Relaxed structures: P21/m TiS3(001) on F-43m GaAs(110)

4 cells of TiS3(001) on 3 of GaAs(110), with [010] along [1-1-2]; the film is strained by +1.7% and −1.9% in the plane and +0.1% along its normal. The learned potential PET-MAD placed the film on the substrate, for up to three pairs of terminations. DFT then relaxed up to 6 Å on each side of the interface, with the rest of the substrate held and the rest of the film rigid, and the same atoms of each slab alone.

The interface (36 As, 36 Ga, 72 S and 24 Ti atoms), relaxed in r2SCAN+rVV10:
168
Lattice="3.9949 5.6497 0 -7.9899 5.6497 0 0 0 64" pbc="T T F"
As -0.008 1.229 7.603
As -4.003 6.878 7.603
As -0.008 6.878 7.603
Ga -2.005 2.421 8.272
Ga -6 8.071 8.272
Ga -2.005 8.071 8.272
Ga -0.001 0.015 9.756
Ga -3.996 5.665 9.756
Ga -0.001 5.665 9.756
As -5.995 4.246 9.856
As -2 4.246 9.856
As 1.995 4.246 9.856
As -0.001 1.387 11.822
As -3.996 7.037 11.822
As -0.001 7.037 11.822
Ga -1.998 2.811 11.854
Ga -5.993 8.46 11.854
Ga -1.998 8.46 11.854
Ga 0 0 13.835
As -5.992 4.237 13.835
As -1.998 4.237 13.835
As 1.998 4.237 13.835
Ga -3.995 5.65 13.835
Ga 0 5.65 13.835
As 0 1.412 15.833
Ga -1.998 2.825 15.833
Ga 1.998 2.825 15.833
As -3.995 7.062 15.833
As 0 7.062 15.833
Ga -1.998 8.475 15.833
Ga 0 0 17.83
As -5.992 4.237 17.83
As -1.998 4.237 17.83
As 1.998 4.237 17.83
Ga -3.995 5.65 17.83
Ga 0 5.65 17.83
As 0 1.412 19.828
Ga -1.998 2.825 19.828
Ga 1.998 2.825 19.828
As -3.995 7.062 19.828
As 0 7.062 19.828
Ga -1.998 8.475 19.828
Ga 0 0 21.825
As -5.992 4.237 21.825
As -1.998 4.237 21.825
As 1.998 4.237 21.825
Ga -3.995 5.65 21.825
Ga 0 5.65 21.825
As 0 1.412 23.823
Ga -1.998 2.825 23.823
Ga 1.998 2.825 23.823
As -3.995 7.062 23.823
As 0 7.062 23.823
Ga -1.998 8.475 23.823
As -2.004 4.218 25.84
As 1.993 4.219 25.839
Ga -3.998 5.645 25.809
Ga -0.004 5.643 25.809
Ga 3.989 5.646 25.809
As -2.003 9.873 25.833
As -0.008 1.438 27.808
As -4 7.08 27.81
As -0.007 7.077 27.81
Ga -2.008 2.857 27.902
Ga 1.994 2.854 27.897
Ga -2.001 8.502 27.882
Ga -3.997 5.267 29.413
Ga -0.016 5.259 29.406
Ga -4.003 10.918 29.396
As 1.991 4.07 30.04
As -2.008 9.712 30.024
As -2.01 4.049 30.065
S -3.957 6.485 33.145
S 0.037 3.676 33.2
S 3.629 5.392 33.179
S -0.385 8.23 33.169
S 1.695 2.504 33.322
S -2.282 5.343 33.347
S 1.953 6.546 33.295
S -2.05 9.38 33.375
Ti -0.172 1.708 34.743
Ti -4.164 4.529 34.748
Ti 1.828 4.525 34.741
Ti -2.166 7.362 34.755
S -2.17 3.118 35.672
S -6.163 5.947 35.674
S -0.168 5.946 35.673
S -4.168 8.767 35.673
S 0.821 3.124 36.516
S 2.831 5.939 36.511
S -3.177 5.951 36.517
S -1.158 8.763 36.524
Ti -1.171 4.532 37.443
Ti -5.166 7.357 37.443
Ti 0.827 7.357 37.443
Ti -3.168 10.182 37.443
S -1.345 2.526 38.925
S -2.987 3.718 38.937
S -5.34 5.351 38.925
S 0.653 5.351 38.925
S -6.982 6.543 38.937
S -0.989 6.543 38.937
S -3.342 8.176 38.925
S -4.984 9.367 38.937
S 0.735 3.169 41.993
S -0.908 4.358 42.016
S -3.26 5.994 41.993
S 2.733 5.994 41.993
S -4.903 7.183 42.016
S 1.09 7.183 42.016
S -1.262 8.819 41.993
S -2.905 10.008 42.016
Ti -1.08 2.346 43.494
Ti -5.075 5.171 43.494
Ti 0.917 5.171 43.494
Ti -3.078 7.996 43.494
S -3.079 3.762 44.419
S -7.074 6.587 44.419
S -1.081 6.587 44.419
S -5.076 9.412 44.419
S -0.083 3.76 45.259
S -4.078 6.585 45.259
S 1.914 6.585 45.259
S -2.081 9.409 45.259
Ti -2.081 5.176 46.185
Ti -6.076 8.001 46.185
Ti -0.084 8.001 46.185
Ti -4.079 10.825 46.185
S 0.098 1.537 47.679
S -2.255 3.17 47.667
S -3.897 4.361 47.679
S 2.095 4.362 47.679
S -6.25 5.995 47.667
S -0.258 5.995 47.667
S -1.9 7.186 47.679
S -4.253 8.819 47.667
S -0.176 3.813 50.736
S -4.171 6.638 50.736
S 1.822 6.638 50.736
S -2.173 9.463 50.736
S -1.818 5.002 50.759
S -5.813 7.827 50.759
S 0.179 7.827 50.759
S -3.816 10.652 50.759
Ti -1.991 2.99 52.237
Ti -5.986 5.815 52.237
Ti 0.007 5.815 52.237
Ti -3.988 8.64 52.237
S 0.008 1.579 53.164
S -3.987 4.404 53.164
S 2.005 4.404 53.164
S -1.99 7.228 53.164
S -0.994 4.403 53.988
S -4.988 7.228 53.988
S 1.004 7.228 53.988
S -2.991 10.053 53.988
Ti 1.002 2.995 54.916
Ti -2.993 5.82 54.916
Ti 3 5.82 54.916
Ti -0.995 8.645 54.916
S -0.821 2.175 56.396
S -3.171 3.817 56.402
S -4.816 5 56.396
S 1.176 5 56.396
S -7.166 6.642 56.402
S -1.174 6.642 56.402
S -2.819 7.824 56.396
S -5.168 9.467 56.402

The strained slab of P21/m TiS3(001) alone (72 S and 24 Ti atoms), relaxed in r2SCAN+rVV10:
96
Lattice="3.9949 5.6497 0 -7.9899 5.6497 0 0 0 38.4" pbc="T T F"
S 1.651 2.53 7.617
S -0.003 3.712 7.624
S -2.345 5.356 7.617
S 3.648 5.355 7.617
S -3.999 6.538 7.625
S 1.994 6.537 7.625
S -0.348 8.181 7.617
S -2.003 9.363 7.625
Ti -0.173 1.707 9.111
Ti -4.168 4.532 9.111
Ti 1.825 4.532 9.111
Ti -2.171 7.357 9.111
S -2.171 3.12 10.036
S -6.166 5.945 10.036
S -0.174 5.945 10.036
S -4.169 8.77 10.036
S 0.827 3.119 10.879
S -3.168 5.944 10.88
S 2.824 5.944 10.879
S -1.171 8.769 10.88
Ti -1.172 4.531 11.803
Ti -5.167 7.356 11.803
Ti 0.826 7.356 11.803
Ti -3.17 10.181 11.803
S -1.346 2.525 13.286
S -2.988 3.717 13.297
S -5.341 5.35 13.286
S 0.652 5.35 13.286
S -6.983 6.541 13.297
S -0.991 6.541 13.297
S -3.343 8.175 13.286
S -4.985 9.366 13.297
S 0.734 3.168 16.354
S -0.909 4.357 16.377
S -3.261 5.993 16.354
S 2.731 5.993 16.354
S -4.904 7.182 16.377
S 1.089 7.182 16.377
S -1.264 8.818 16.354
S -2.906 10.007 16.377
Ti -1.082 2.345 17.855
Ti -5.077 5.17 17.855
Ti 0.916 5.17 17.855
Ti -3.079 7.995 17.855
S -3.08 3.761 18.78
S -7.075 6.586 18.78
S -1.082 6.586 18.78
S -5.077 9.411 18.78
S -0.085 3.759 19.62
S -4.08 6.583 19.62
S 1.913 6.583 19.62
S -2.082 9.408 19.62
Ti -2.083 5.175 20.546
Ti -6.078 8 20.546
Ti -0.085 8 20.546
Ti -4.08 10.825 20.546
S 0.096 1.536 22.04
S -2.256 3.169 22.028
S -3.898 4.36 22.04
S 2.094 4.361 22.04
S -6.251 5.994 22.028
S -0.259 5.994 22.028
S -1.901 7.185 22.04
S -4.254 8.819 22.028
S -0.177 3.812 25.096
S -1.82 5.001 25.119
S -4.172 6.637 25.096
S 1.821 6.637 25.096
S -5.814 7.826 25.119
S 0.178 7.826 25.119
S -2.174 9.462 25.096
S -3.817 10.651 25.119
Ti -1.992 2.989 26.597
Ti -5.987 5.814 26.597
Ti 0.005 5.814 26.597
Ti -3.99 8.639 26.597
S 0.007 1.578 27.524
S -3.988 4.402 27.524
S 2.004 4.402 27.524
S -1.991 7.227 27.524
S -0.995 4.402 28.349
S -4.99 7.227 28.349
S 1.003 7.227 28.349
S -2.992 10.052 28.349
Ti 1.001 2.994 29.277
Ti -2.994 5.819 29.277
Ti 2.999 5.819 29.277
Ti -0.996 8.644 29.277
S -0.822 2.174 30.757
S -3.172 3.816 30.762
S -4.817 4.999 30.757
S 1.175 4.999 30.757
S -7.167 6.641 30.762
S -1.175 6.641 30.762
S -2.82 7.823 30.757
S -5.17 9.466 30.762
